Relaxed point defects in LuSc3S8Ag4 (R3m)

Each is one defect in a periodic cell, named by the atoms that it adds and removes. Nearby atoms may have rearranged, and its site needn't be the most stable one. Unless it was free, the lattice is the bulk crystal's, which may come from another functional.

S in place of one Ag atom (Ag15Lu4S33Sc12, charge +1), loosely relaxed in r2SCAN:
64
Lattice="-7.5582 -4.3637 6.883 0 8.7274 6.883 -7.5582 4.3637 -6.883" pbc="T T T"
Ag -9.36 3.222 -3.062
Ag -5.608 3.265 -3.055
Ag -7.467 6.584 -3.066
S -9.556 1.063 -1.552
S -5.677 1.093 -1.528
S -11.353 4.302 -1.521
S -3.761 4.339 -1.502
S -7.558 4.352 -1.517
S -9.435 7.622 -1.519
S -5.664 7.651 -1.502
S -1.938 1.094 -1.423
S -7.567 10.827 -1.427
S -13.178 1.12 -1.296
Sc -3.795 0.009 0.026
Sc -9.446 3.248 0.008
Sc -1.917 3.226 0.047
Sc -5.68 3.259 0.004
Lu -11.331 6.503 0.03
Sc -7.555 6.517 0.005
Sc -9.413 9.793 0.022
Sc -11.324 -0.015 0.086
Sc -13.187 3.283 0.1
Lu -3.776 6.53 0.079
Sc -5.673 9.788 0.057
Lu -7.601 13.04 0.066
S -11.294 2.186 1.416
S -7.564 2.22 1.374
S -3.813 2.174 1.384
S -9.384 5.394 1.381
S -5.742 5.393 1.382
S -7.557 8.671 1.381
Ag -12.091 9.205 3.58
Ag -9.469 -1.24 3.834
Ag -5.673 -1.102 3.807
Ag -11.293 2.209 3.84
Ag -7.589 2.176 3.796
Ag -3.817 2.199 3.803
Ag -1.688 5.408 3.809
Ag -9.593 5.512 3.788
Ag -5.578 5.544 3.775
Ag -13.254 5.555 3.833
Ag -7.662 8.848 3.8
Ag -3.697 8.935 3.822
S -5.682 3.273 5.324
S -7.569 6.504 5.319
S -3.739 6.555 5.326
S -7.545 -0.053 5.354
S -9.392 3.302 5.412
S -11.375 6.582 5.384
Sc -5.581 5.503 6.733
Sc -7.537 2.024 6.815
Sc -9.556 5.525 6.821
Lu -7.569 8.701 6.91
S -7.555 4.318 8.116
S -3.802 4.405 8.237
S -5.631 7.558 8.247
S -7.559 -2.146 8.284
S -9.364 1.044 8.279
S -5.726 1.071 8.296
S -11.302 4.417 8.298
S -13.187 7.575 8.304
S -9.477 7.574 8.299
S -2.001 7.561 8.294
S -7.035 4.446 10.038

S in place of one Ag atom (Ag15Lu4S33Sc12, charge +2, atomic moments summing to 0.7 μB), loosely relaxed in r2SCAN:
64
Lattice="-7.5582 -4.3637 6.883 0 8.7274 6.883 -7.5582 4.3637 -6.883" pbc="T T T"
Ag -9.349 3.241 -3.119
Ag -5.754 3.211 -3.117
Ag -7.582 6.488 -3.064
S -9.458 1.085 -1.497
S -5.682 1.083 -1.487
S -11.303 4.315 -1.514
S -3.817 4.302 -1.516
S -7.561 4.373 -1.506
S -9.437 7.71 -1.512
S -5.68 7.672 -1.499
S -13.115 1.138 -1.385
S -1.985 1.09 -1.414
Sc -1.93 3.196 0.049
Sc -9.436 3.268 0.029
Sc -5.694 3.264 0.037
Lu -11.351 6.467 0.041
Sc -7.566 6.554 0.022
Sc -11.319 -0.002 0.087
Sc -3.804 -0.012 0.058
Sc -13.192 3.228 0.065
Lu -3.761 6.456 0.06
S -7.562 8.826 1.231
S -11.288 2.17 1.413
S -7.565 2.204 1.38
S -3.835 2.153 1.401
S -9.376 5.429 1.393
S -5.755 5.427 1.397
Ag -7.581 9.454 3.601
Ag -9.546 -1.209 3.838
Ag -5.598 -1.06 3.832
Ag -11.341 2.172 3.834
Ag -7.587 2.333 3.783
Ag -3.787 2.321 3.817
Ag -9.364 5.378 3.809
Ag -5.691 5.384 3.815
Ag -2.052 5.546 3.848
Ag -3.774 9.292 3.773
Ag -13.161 5.414 3.866
Ag -11.38 9.005 3.853
S -7.565 -0.105 5.352
S -9.4 3.246 5.425
S -5.721 3.232 5.405
S -7.564 6.433 5.422
S -11.329 6.528 5.389
S -3.815 6.515 5.423
Sc -7.566 1.93 6.82
Sc -9.489 5.471 6.847
Lu -7.557 -4.314 6.856
Sc -5.672 5.43 6.856
Lu -7.562 8.672 6.929
Sc -13.006 5.34 6.998
Sc -2.136 5.336 7.024
S -7.608 4.132 8.238
S -13.219 7.547 8.208
S -1.903 7.552 8.205
S -7.56 -2.164 8.284
S -9.39 0.968 8.299
S -5.724 1.005 8.3
S -11.236 4.326 8.342
S -9.491 7.538 8.304
S -5.635 7.514 8.299
S -3.903 4.319 8.351
S -7.165 4.346 10.234
S -7.534 2.67 11.357

S in place of one Lu atom (Ag16Lu3S33Sc12, charge +1), relaxed in r2SCAN:
64
Lattice="-7.5582 -4.3637 6.883 0 8.7274 6.883 -7.5582 4.3637 -6.883" pbc="T T T"
S -7.558 4.384 -6.322
Ag -9.288 3.398 -3.069
Ag -5.835 3.395 -3.069
Ag -7.546 6.345 -3.061
S -13.163 1.126 -1.584
S -1.951 1.123 -1.582
S -7.561 10.833 -1.595
S -9.438 1.144 -1.539
S -5.678 1.141 -1.538
S -11.294 4.347 -1.537
S -3.822 4.348 -1.538
S -9.41 7.608 -1.535
S -5.706 7.609 -1.537
S -7.558 4.368 -1.394
Sc -11.337 0.088 -0.136
Sc -3.779 0.09 -0.136
Sc -1.966 3.229 -0.138
Lu -7.559 -0.004 0.072
Sc -9.459 3.27 0.073
Sc -5.656 3.27 0.072
Lu -11.34 6.553 0.077
Sc -7.557 6.569 0.076
Lu -3.777 6.554 0.077
S -11.375 2.165 1.345
S -3.741 2.165 1.346
S -7.557 8.784 1.344
S -7.557 2.244 1.424
S -9.393 5.43 1.426
S -5.721 5.429 1.427
Ag -9.393 -1.164 3.743
Ag -5.722 -1.152 3.744
Ag -13.249 5.465 3.748
Ag -1.885 5.456 3.749
Ag -3.74 8.741 3.747
Ag -11.364 8.753 3.748
Ag -7.56 2.128 3.844
Ag -11.288 2.178 3.783
Ag -3.82 2.186 3.785
Ag -9.488 5.437 3.843
Ag -5.642 5.435 3.845
Ag -7.556 8.65 3.781
S -7.559 -0.044 5.377
S -9.426 3.282 5.389
S -5.688 3.281 5.388
S -7.558 6.522 5.383
S -11.371 6.571 5.369
S -3.747 6.57 5.372
Sc -5.594 -1.134 6.746
Sc -13.302 5.426 6.744
Sc -1.814 5.424 6.745
Sc -7.556 2.18 6.922
Sc -9.457 5.465 6.913
Sc -5.661 5.462 6.914
S -9.371 0.952 8.227
S -5.742 0.951 8.227
S -11.421 4.507 8.228
S -3.695 4.507 8.227
S -9.61 7.647 8.229
S -5.505 7.646 8.227
S -7.558 -2.41 8.275
S -7.559 4.37 8.279
S -13.429 7.765 8.268
S -1.686 7.766 8.267
Ag -7.554 4.341 10.78

S in place of one Lu atom (Ag16Lu3S33Sc12, charge -1), loosely relaxed in r2SCAN:
64
Lattice="-7.5582 -4.3637 6.883 0 8.7274 6.883 -7.5582 4.3637 -6.883" pbc="T T T"
S -7.433 4.414 -5.649
Ag -5.302 3.084 -3.11
Ag -9.442 3.284 -3.08
Ag -7.558 6.884 -3.081
S -9.42 1.139 -1.574
S -11.294 4.389 -1.559
S -13.176 1.121 -1.549
S -5.686 1.119 -1.524
S -1.907 1.075 -1.489
S -7.525 4.403 -1.514
S -3.76 4.385 -1.499
S -9.449 7.629 -1.508
S -5.65 7.658 -1.496
S -7.583 10.913 -1.5
Sc -11.295 0.1 -0.158
Lu -7.579 0.028 0.024
Sc -9.396 3.312 -0.02
Sc -5.674 3.294 0.004
Lu -11.34 6.544 0.047
Sc -7.558 6.564 0.015
Lu -3.766 6.566 0.093
S -11.306 2.213 1.305
S -3.761 2.183 1.316
S -7.557 8.786 1.319
S -7.547 2.271 1.391
S -9.376 5.436 1.394
S -5.735 5.432 1.393
Ag -9.789 -1.504 3.688
Ag -5.423 -1.322 3.711
Ag -11.165 2.247 3.743
Ag -3.864 2.271 3.745
Ag -13.763 5.317 3.69
Ag -7.517 8.64 3.744
Ag -11.488 8.803 3.734
Ag -7.574 2.013 3.801
Ag -1.641 5.348 3.766
Ag -9.557 5.49 3.807
Ag -5.576 5.462 3.804
Ag -3.698 8.945 3.763
S -7.579 6.519 5.349
S -3.796 6.545 5.316
S -11.353 6.574 5.345
S -7.552 -0.041 5.355
S -9.419 3.291 5.39
S -5.721 3.271 5.361
Sc -5.585 -1.113 6.724
Sc -9.447 -1.164 6.77
Sc -13.289 5.514 6.769
Sc -3.778 8.702 6.847
Sc -7.554 2.135 6.891
Sc -9.466 5.491 6.888
Sc -5.701 5.452 6.884
Sc -1.917 5.52 6.859
S -9.383 0.966 8.244
S -5.71 0.976 8.227
S -3.807 4.408 8.222
S -11.407 4.504 8.237
S -5.682 7.61 8.223
S -9.558 7.665 8.226
S -7.393 -2.208 8.302
S -7.587 4.346 8.265
S -2.26 7.472 8.319
S -13.096 7.792 8.28
Ag -7.54 4.367 10.792

S in place of one Lu atom (Ag16Lu3S33Sc12, charge -3), relaxed in r2SCAN:
64
Lattice="-7.5582 -4.3637 6.883 0 8.7274 6.883 -7.5582 4.3637 -6.883" pbc="T T T"
Ag -8.234 7.221 -3.436
Ag -6.531 3.111 -3.325
Ag -11.1 2.372 -2.935
S -13.055 1.153 -1.619
S -5.604 1.159 -1.583
S -5.595 7.622 -1.552
S -9.351 1.115 -1.516
S -3.695 4.33 -1.547
S -7.516 4.423 -1.475
S -11.257 4.47 -1.473
S -7.46 10.892 -1.527
S -1.83 1.086 -1.433
S -9.363 7.754 -1.385
Sc -3.769 0.151 -0.08
Sc -13.176 3.261 -0.058
Sc -9.368 3.324 -0.067
Sc -5.628 3.342 -0.102
Sc -7.445 6.559 -0.054
Lu -7.487 0.049 -0.01
Lu -11.251 6.566 0.096
Sc -9.224 10.14 0.246
S -11.249 2.21 1.286
S -3.755 2.284 1.331
S -7.397 8.679 1.332
S -7.473 2.286 1.355
S -9.278 5.444 1.384
S -5.602 5.435 1.36
S -8.17 12.026 1.554
S -2.652 -1.099 1.814
Ag -6.378 -1.344 3.632
Ag -11.677 1.859 3.654
Ag -13.838 5.156 3.672
Ag -4.932 5.374 3.694
Ag -11.571 8.226 3.664
Ag -7.591 8.895 3.732
Ag -3.489 9.214 3.682
Ag -9.513 -1.317 3.778
Ag -7.497 2.261 3.782
Ag -3.63 2.268 3.776
Ag -9.272 5.521 3.799
Ag -1.79 5.631 3.803
S -7.449 6.541 5.35
S -7.528 0.061 5.363
S -9.302 3.317 5.372
S -5.595 3.329 5.359
S -11.202 6.506 5.374
S -3.638 6.62 5.458
Lu -11.243 2.185 6.826
Sc -5.589 5.49 6.845
Sc -9.311 -1.131 6.915
Sc -7.476 2.24 6.908
Sc -13.126 5.536 6.851
Sc -9.312 5.468 6.901
Sc -11.289 8.718 6.854
S -7.426 -2.111 8.193
S -9.318 1.097 8.246
S -11.217 4.391 8.214
S -3.696 4.467 8.238
S -5.613 7.628 8.218
S -5.652 1.076 8.252
S -7.438 4.389 8.304
S -12.793 7.495 8.307
S -9.363 7.629 8.254
Ag -7.456 4.375 10.857

S in place of one Lu atom (Ag16Lu3S33Sc12, charge -2, atomic moments summing to 0.7 μB), loosely relaxed in r2SCAN:
64
Lattice="-7.5582 -4.3637 6.883 0 8.7274 6.883 -7.5582 4.3637 -6.883" pbc="T T T"
Ag -8.228 7.162 -3.424
Ag -6.252 3.196 -3.245
Ag -11.137 2.346 -2.965
S -13.043 1.158 -1.64
S -5.619 1.163 -1.587
S -9.346 1.133 -1.52
S -3.699 4.325 -1.541
S -7.503 4.428 -1.459
S -11.268 4.47 -1.459
S -5.602 7.627 -1.543
S -7.45 10.918 -1.547
S -1.835 1.081 -1.423
S -9.371 7.769 -1.381
Sc -3.812 0.142 -0.141
Sc -13.175 3.245 -0.063
Sc -9.366 3.335 -0.064
Sc -5.637 3.348 -0.062
Lu -7.516 0.036 -0.003
Sc -7.456 6.576 -0.04
Lu -11.264 6.584 0.122
Sc -9.229 10.145 0.142
S -11.254 2.202 1.284
S -3.761 2.231 1.342
S -7.424 8.746 1.33
S -7.487 2.281 1.363
S -9.275 5.453 1.387
S -5.623 5.457 1.382
S -8.119 12.039 1.63
S -2.579 -1.099 1.813
Ag -6.398 -1.316 3.605
Ag -11.568 8.192 3.622
Ag -11.671 1.856 3.655
Ag -13.814 5.133 3.67
Ag -5.016 5.344 3.725
Ag -7.622 8.835 3.736
Ag -3.44 9.271 3.655
Ag -9.481 -1.257 3.788
Ag -3.683 2.21 3.787
Ag -7.521 2.254 3.784
Ag -9.268 5.468 3.797
Ag -1.776 5.635 3.797
S -7.455 6.543 5.337
S -7.533 0.043 5.379
S -9.297 3.312 5.38
S -5.606 3.319 5.372
S -11.195 6.511 5.369
S -3.651 6.622 5.438
Lu -11.232 2.197 6.842
Sc -13.112 5.535 6.835
Sc -5.616 5.495 6.84
Sc -11.272 8.723 6.831
Sc -9.334 -1.141 6.932
Sc -7.492 2.232 6.918
Sc -9.303 5.463 6.898
S -7.455 -2.185 8.202
S -5.661 1.05 8.244
S -11.222 4.416 8.211
S -3.694 4.521 8.233
S -5.59 7.638 8.207
S -9.321 1.081 8.256
S -7.436 4.386 8.305
S -12.823 7.519 8.271
S -9.38 7.621 8.26
Ag -7.457 4.404 10.837

S in place of one Sc atom (Ag16Lu4S33Sc11, charge +1), relaxed in r2SCAN:
64
Lattice="-7.5582 -4.3637 6.883 0 8.7274 6.883 -7.5582 4.3637 -6.883" pbc="T T T"
Ag -9.318 3.496 -3.171
Ag -5.57 3.068 -3.102
Ag -7.472 6.588 -3.049
S -11.251 4.34 -1.641
S -9.505 1.134 -1.506
S -5.654 1.086 -1.483
S -1.902 1.14 -1.537
S -7.498 4.386 -1.509
S -3.82 4.375 -1.527
S -9.367 7.679 -1.545
S -7.566 10.826 -1.541
S -5.698 7.633 -1.411
Sc -9.424 3.355 -0.143
Sc -3.791 0.011 0.029
Sc -5.661 3.247 0.028
Lu -7.566 0.011 0.075
Sc -7.577 6.538 0.091
Sc -5.693 9.835 0.073
Lu -3.779 6.537 0.152
S -13.215 3.281 0.587
S -3.692 2.223 1.315
S -7.64 2.307 1.348
S -9.48 5.413 1.349
S -11.545 2.299 1.406
S -5.744 5.39 1.431
S -7.578 8.731 1.39
Ag -3.077 1.848 3.608
Ag -9.36 -0.689 3.68
Ag -7.823 2.012 3.721
Ag -11.252 8.729 3.732
Ag -11.471 2.265 3.84
Ag -13.209 5.278 3.85
Ag -5.735 5.334 3.845
Ag -9.343 5.536 3.765
Ag -2.07 5.693 3.75
Ag -7.931 8.558 3.78
Ag -3.663 8.627 3.835
Ag -5.667 -1.179 3.915
S -13.199 9.684 5.22
S -7.604 0.034 5.326
S -9.503 3.307 5.356
S -5.752 3.257 5.377
S -11.351 6.481 5.359
S -7.577 6.519 5.402
S -3.809 6.536 5.414
Sc -9.471 -1.028 6.723
Sc -7.642 2.194 6.744
Lu -3.761 2.165 6.71
Sc -11.422 8.67 6.726
Sc -5.695 5.414 6.935
Sc -9.472 5.458 6.914
Sc -1.897 5.45 6.89
S -7.586 4.289 8.215
S -3.789 4.331 8.213
S -9.605 7.649 8.218
S -1.893 7.623 8.215
S -7.359 -2.026 8.3
S -5.688 0.839 8.312
S -9.324 1.01 8.256
S -11.354 4.455 8.313
S -5.616 7.594 8.313
S -13.193 7.658 8.256
Ag -7.677 4.386 10.62
Lu -7.523 4.341 13.661

S in place of one Sc atom (Ag16Lu4S33Sc11, charge -1), loosely relaxed in r2SCAN:
64
Lattice="-7.5582 -4.3637 6.883 0 8.7274 6.883 -7.5582 4.3637 -6.883" pbc="T T T"
Ag -5.441 3.003 -3.2
Ag -9.491 3.599 -3.174
Ag -7.843 6.331 -3.073
S -7.614 10.761 -1.596
S -9.522 1.147 -1.535
S -5.698 1.144 -1.451
S -1.961 1.209 -1.546
S -3.842 4.324 -1.485
S -11.335 4.369 -1.542
S -9.453 7.698 -1.515
S -7.573 4.348 -1.45
S -5.754 7.545 -1.443
Sc -9.529 3.33 -0.092
Sc -3.775 0.091 0.034
Sc -5.748 9.774 -0.029
Lu -7.616 0.039 0.058
Sc -5.712 3.291 0.051
Lu -3.804 6.536 0.077
Sc -7.639 6.551 0.052
S -13.189 3.132 1.214
S -11.444 1.997 1.422
S -7.674 2.3 1.387
S -3.731 2.282 1.351
S -9.52 5.414 1.374
S -5.791 5.447 1.425
S -7.621 8.747 1.365
Ag -8.802 -0.595 3.548
Ag -10.693 1.808 3.75
Ag -3.359 1.888 3.697
Ag -13.229 4.844 3.696
Ag -11.191 8.506 3.687
Ag -8.084 8.48 3.721
Ag -7.634 2.146 3.815
Ag -5.516 5.427 3.826
Ag -2.226 5.5 3.766
Ag -9.443 5.645 3.772
Ag -3.816 8.983 3.807
Ag -5.75 -1.097 3.967
S -13.168 9.685 5.118
S -11.374 6.457 5.344
S -9.491 3.36 5.401
S -5.772 3.363 5.366
S -7.595 6.568 5.387
S -3.831 6.656 5.395
S -7.545 0.109 5.484
Sc -11.459 8.654 6.692
Sc -9.437 -1.021 6.754
Lu -3.87 2.216 6.858
Sc -9.525 5.496 6.923
Sc -5.716 5.547 6.936
Sc -1.908 5.535 6.859
Sc -7.594 2.321 6.956
S -3.756 4.533 8.189
S -13.269 7.615 8.155
S -9.645 7.685 8.239
S -1.865 7.71 8.19
S -7.422 -2.282 8.3
S -9.389 1.045 8.274
S -11.419 4.436 8.28
S -7.663 4.576 8.253
S -5.643 7.707 8.326
S -5.777 1.755 8.536
Ag -6.531 3.608 10.317
Lu -7.552 4.323 13.443

S in place of one Sc atom (Ag16Lu4S33Sc11, charge -3), loosely relaxed in r2SCAN:
64
Lattice="-7.5582 -4.3637 6.883 0 8.7274 6.883 -7.5582 4.3637 -6.883" pbc="T T T"
Ag -9.413 3.548 -3.173
Ag -5.864 3.324 -3.091
Ag -7.736 6.361 -3.14
S -5.732 1.138 -1.534
S -2.016 1.124 -1.545
S -9.572 1.169 -1.505
S -3.953 4.347 -1.522
S -9.476 7.743 -1.511
S -5.835 7.75 -1.53
S -7.647 10.887 -1.494
S -7.651 4.411 -1.436
Lu -3.903 6.621 -0.094
Lu -7.623 0.056 0.014
Sc -3.866 0.075 0.007
Sc -5.719 3.347 -0.013
Sc -1.952 3.321 -0.043
Sc -7.635 6.623 -0.015
Sc -5.785 9.856 0.025
Sc -11.443 0.227 0.085
Sc -9.684 3.273 0.053
S -12.09 2.596 0.882
S -3.872 2.25 1.317
S -7.517 2.309 1.327
S -9.501 5.472 1.361
S -5.8 5.517 1.366
S -7.664 8.781 1.382
S -10.525 1.763 1.879
Ag -3.202 1.928 3.601
Ag -8.959 -1.483 3.651
Ag -6.966 2.012 3.654
Ag -1.959 5.497 3.741
Ag -9.791 5.682 3.749
Ag -11.544 8.438 3.698
Ag -8.175 8.506 3.727
Ag -5.71 5.531 3.782
Ag -13.136 5.71 3.751
Ag -3.931 8.784 3.796
Ag -5.735 -1.082 3.98
Ag -9.72 1.274 4.138
S -3.745 0.099 5.189
S -13.263 9.721 5.176
S -7.682 0.092 5.296
S -7.625 6.562 5.349
S -5.748 3.389 5.351
S -9.519 3.46 5.364
S -3.858 6.604 5.369
S -11.426 6.605 5.502
Lu -7.6 -4.215 6.85
Sc -7.616 2.234 6.849
Lu -3.915 2.159 6.842
Sc -9.529 5.464 6.9
Sc -5.737 5.517 6.898
Sc -1.964 5.516 6.866
S -7.793 -2.071 8.245
S -9.527 1.152 8.192
S -7.643 4.434 8.201
S -3.83 4.461 8.203
S -9.528 7.558 8.21
S -1.995 7.66 8.198
S -5.864 1.268 8.255
S -11.448 4.451 8.262
S -13.267 7.691 8.261
S -5.686 7.658 8.307
Ag -7.059 3.991 10.486

S in place of one Sc atom (Ag16Lu4S33Sc11, charge -2, atomic moments summing to 0.7 μB), loosely relaxed in r2SCAN:
64
Lattice="-7.5582 -4.3637 6.883 0 8.7274 6.883 -7.5582 4.3637 -6.883" pbc="T T T"
Ag -5.47 3.094 -3.184
Ag -9.638 3.546 -3.173
Ag -8.202 6.259 -3.112
S -9.489 1.175 -1.56
S -1.992 1.216 -1.574
S -7.629 10.824 -1.555
S -5.702 1.165 -1.489
S -11.354 4.356 -1.456
S -7.556 4.402 -1.492
S -3.863 4.383 -1.508
S -9.502 7.705 -1.48
S -5.751 7.652 -1.395
Sc -9.45 3.352 -0.077
Sc -5.74 9.861 -0.055
Lu -7.591 0.06 0.038
Sc -3.789 0.107 0.004
Sc -5.704 3.342 0.005
Sc -7.616 6.606 0.021
Lu -3.799 6.6 0.051
S -3.802 2.292 1.343
S -13.192 2.714 1.251
S -0.288 2.122 1.408
S -7.582 2.313 1.382
S -9.442 5.448 1.385
S -5.77 5.486 1.409
S -7.602 8.789 1.361
S -11.058 2.057 1.454
Ag -13.332 4.198 3.306
Ag -8.658 -0.597 3.508
Ag -3.675 1.79 3.705
Ag -11.202 8.461 3.701
Ag -8.064 8.507 3.715
Ag -10.473 1.768 3.781
Ag -7.462 2.11 3.81
Ag -5.531 5.442 3.82
Ag -2.105 5.496 3.792
Ag -9.558 5.738 3.775
Ag -3.821 9.026 3.785
Ag -5.711 -1.116 3.971
S -13.167 9.667 5.095
S -5.733 3.345 5.393
S -9.433 3.386 5.418
S -11.345 6.53 5.419
S -7.573 6.576 5.375
S -3.832 6.654 5.384
S -7.528 0.102 5.511
Sc -9.482 -1.006 6.751
Sc -11.424 8.779 6.762
Lu -3.871 2.191 6.944
Sc -9.497 5.503 6.927
Sc -1.906 5.548 6.866
Sc -5.7 5.554 6.933
Sc -7.579 2.304 6.992
S -3.764 4.535 8.21
S -13.26 7.707 8.176
S -9.579 7.665 8.237
S -1.916 7.697 8.187
S -9.423 1.087 8.272
S -11.417 4.486 8.271
S -7.622 4.565 8.26
S -5.64 7.711 8.32
S -5.779 1.679 8.619
Ag -6.517 3.533 10.329
Lu -7.57 4.418 13.503

Ag in place of one S atom (Ag17Lu4S31Sc12, charge +1), loosely relaxed in r2SCAN:
64
Lattice="-7.5582 -4.3637 6.883 0 8.7274 6.883 -7.5582 4.3637 -6.883" pbc="T T T"
Lu -7.554 4.37 -6.845
Ag -9.774 3.11 -3.11
Ag -5.338 3.105 -3.11
Ag -7.559 7.002 -3.126
Ag -7.555 4.398 -1.932
S -13.212 1.1 -1.53
S -9.477 1.102 -1.503
S -5.641 1.101 -1.504
S -1.904 1.099 -1.526
S -11.349 4.347 -1.507
S -3.768 4.346 -1.508
S -9.427 7.651 -1.494
S -5.689 7.652 -1.491
S -7.559 10.893 -1.522
Lu -7.556 0.001 0.064
Sc -9.542 3.213 0.058
Sc -5.572 3.21 0.059
Lu -11.339 6.558 0.071
Lu -3.771 6.555 0.07
Sc -7.561 6.671 0.076
S -7.558 2.287 1.336
S -9.365 5.401 1.339
S -5.751 5.403 1.337
S -11.394 2.164 1.366
S -3.718 2.164 1.368
S -7.556 8.798 1.382
Ag -9.444 -1.133 3.791
Ag -5.674 -1.133 3.79
Ag -11.263 2.205 3.793
Ag -7.561 2.193 3.766
Ag -3.856 2.206 3.794
Ag -13.26 5.415 3.79
Ag -9.438 5.418 3.766
Ag -5.68 5.422 3.766
Ag -1.855 5.414 3.791
Ag -7.56 8.631 3.801
Ag -11.355 8.72 3.792
Ag -3.766 8.724 3.792
S -7.558 0.013 5.338
S -11.342 6.544 5.348
S -3.773 6.545 5.348
S -9.428 3.287 5.35
S -5.688 3.286 5.352
S -7.558 6.522 5.351
Sc -9.412 -1.092 6.876
Sc -5.704 -1.094 6.874
Sc -7.559 2.187 6.871
Sc -13.21 5.483 6.881
Sc -9.444 5.456 6.878
Sc -5.671 5.458 6.878
Sc -1.906 5.479 6.88
Sc -11.353 8.706 6.871
Sc -3.765 8.707 6.872
S -7.557 4.369 8.21
S -7.558 -2.123 8.269
S -9.377 1.052 8.257
S -5.737 1.053 8.254
S -11.335 4.451 8.26
S -3.782 4.453 8.262
S -13.18 7.611 8.272
S -9.517 7.601 8.257
S -5.598 7.6 8.257
S -1.934 7.611 8.269
Ag -7.56 4.336 10.644

Ag in place of one S atom (Ag17Lu4S31Sc12, charge +3), loosely relaxed in r2SCAN:
64
Lattice="-7.5582 -4.3637 6.883 0 8.7274 6.883 -7.5582 4.3637 -6.883" pbc="T T T"
Ag -7.56 4.386 -3.891
Ag -7.554 7.253 -3.15
Ag -10.032 2.941 -3.145
Ag -5.088 2.939 -3.146
S -13.185 1.122 -1.53
S -1.931 1.121 -1.531
S -7.557 10.849 -1.525
S -9.48 1.163 -1.415
S -5.642 1.159 -1.413
S -11.297 4.319 -1.418
S -3.822 4.318 -1.421
S -9.379 7.631 -1.408
S -5.738 7.632 -1.408
Lu -7.57 0.025 0.077
Lu -11.316 6.534 0.09
Lu -3.799 6.53 0.079
Sc -9.701 3.14 0.232
Sc -5.415 3.14 0.23
Sc -7.559 6.837 0.238
S -7.557 2.336 1.343
S -9.323 5.388 1.357
S -5.791 5.39 1.354
S -11.525 2.08 1.478
S -3.593 2.078 1.477
S -7.557 8.954 1.475
Ag -4.581 2.627 3.549
Ag -10.554 2.643 3.552
Ag -7.541 7.837 3.56
Ag -9.569 -1.033 3.841
Ag -5.55 -1.027 3.839
Ag -7.571 2.057 3.776
Ag -13.164 5.287 3.838
Ag -1.934 5.292 3.841
Ag -9.518 5.492 3.792
Ag -5.601 5.481 3.79
Ag -11.221 8.796 3.841
Ag -3.901 8.791 3.841
S -7.559 0.01 5.396
S -3.786 6.55 5.39
S -11.331 6.551 5.39
S -9.388 3.313 5.497
S -5.728 3.31 5.499
S -7.557 6.477 5.495
Sc -9.41 -1.076 6.893
Sc -5.71 -1.075 6.894
Sc -13.191 5.496 6.897
Sc -1.924 5.495 6.896
Sc -11.353 8.693 6.894
Sc -3.76 8.693 6.893
Sc -7.558 2.16 7.006
Sc -9.476 5.482 7.005
Sc -5.639 5.48 7.004
S -7.559 -2.162 8.298
S -9.412 1.034 8.315
S -5.704 1.034 8.314
S -11.372 4.426 8.311
S -7.558 4.38 8.271
S -3.74 4.43 8.313
S -13.222 7.642 8.301
S -1.893 7.641 8.301
S -9.523 7.651 8.314
S -5.599 7.654 8.308
Ag -7.547 4.218 10.667
Lu -7.559 4.371 13.666

Ag in place of one S atom (Ag17Lu4S31Sc12, charge -1), relaxed in r2SCAN:
64
Lattice="-7.5582 -4.3637 6.883 0 8.7274 6.883 -7.5582 4.3637 -6.883" pbc="T T T"
Ag -6.981 6.229 -3.155
Ag -5.807 3.23 -3.065
Ag -9.645 3.272 -3
S -3.827 4.372 -1.599
S -1.956 1.127 -1.544
S -13.225 1.157 -1.464
S -9.491 1.153 -1.478
S -5.668 1.172 -1.456
S -7.6 4.42 -1.456
S -5.783 7.763 -1.515
S -11.362 4.416 -1.433
S -7.659 10.906 -1.291
S -9.433 7.674 -1.234
Sc -11.38 0.054 0.04
Sc -3.823 0.11 0.022
Sc -5.688 3.347 0.003
Sc -5.68 9.881 0.033
Lu -7.579 0.07 0.087
Sc -9.51 3.33 0.058
Sc -7.565 6.61 0.089
Sc -9.507 9.878 0.334
S -11.386 2.233 1.392
S -7.571 2.34 1.387
S -3.796 2.295 1.369
S -9.418 5.455 1.445
S -5.651 5.528 1.373
S -7.528 8.781 1.483
Ag -1.941 3.056 3.005
Ag -4.007 7.05 3.067
Ag -4.549 4.185 3.226
Ag -14.556 5.338 3.49
Ag -10.594 1.83 3.639
Ag -9.362 -1.076 3.797
Ag -5.512 -1.141 3.834
Ag -7.451 2.237 3.78
Ag -9.507 5.744 3.838
Ag -11.359 8.724 3.901
Ag -7.428 8.703 3.888
Ag -2.158 5.435 4.284
S -9.406 3.411 5.238
S -7.541 0.034 5.3
S -5.643 3.387 5.376
S -11.389 6.605 5.443
S -7.585 6.584 5.436
S -3.87 6.648 5.645
Lu -11.361 2.301 6.691
Sc -7.542 2.28 6.707
Sc -9.487 -1.036 6.755
Lu -7.597 -4.269 6.894
Sc -5.661 -1.033 6.866
Sc -9.476 5.544 6.892
Sc -5.771 5.51 6.938
Lu -3.838 2.22 6.995
S -7.666 4.339 8.243
S -7.594 -2.023 8.27
S -5.848 1.092 8.255
S -11.352 4.461 8.251
S -13.224 7.682 8.29
S -9.537 7.668 8.291
S -5.653 7.681 8.316
S -3.909 4.459 8.387
S -1.96 7.766 8.371
Ag -9.377 1.224 8.515
Ag -8.594 3.69 10.444
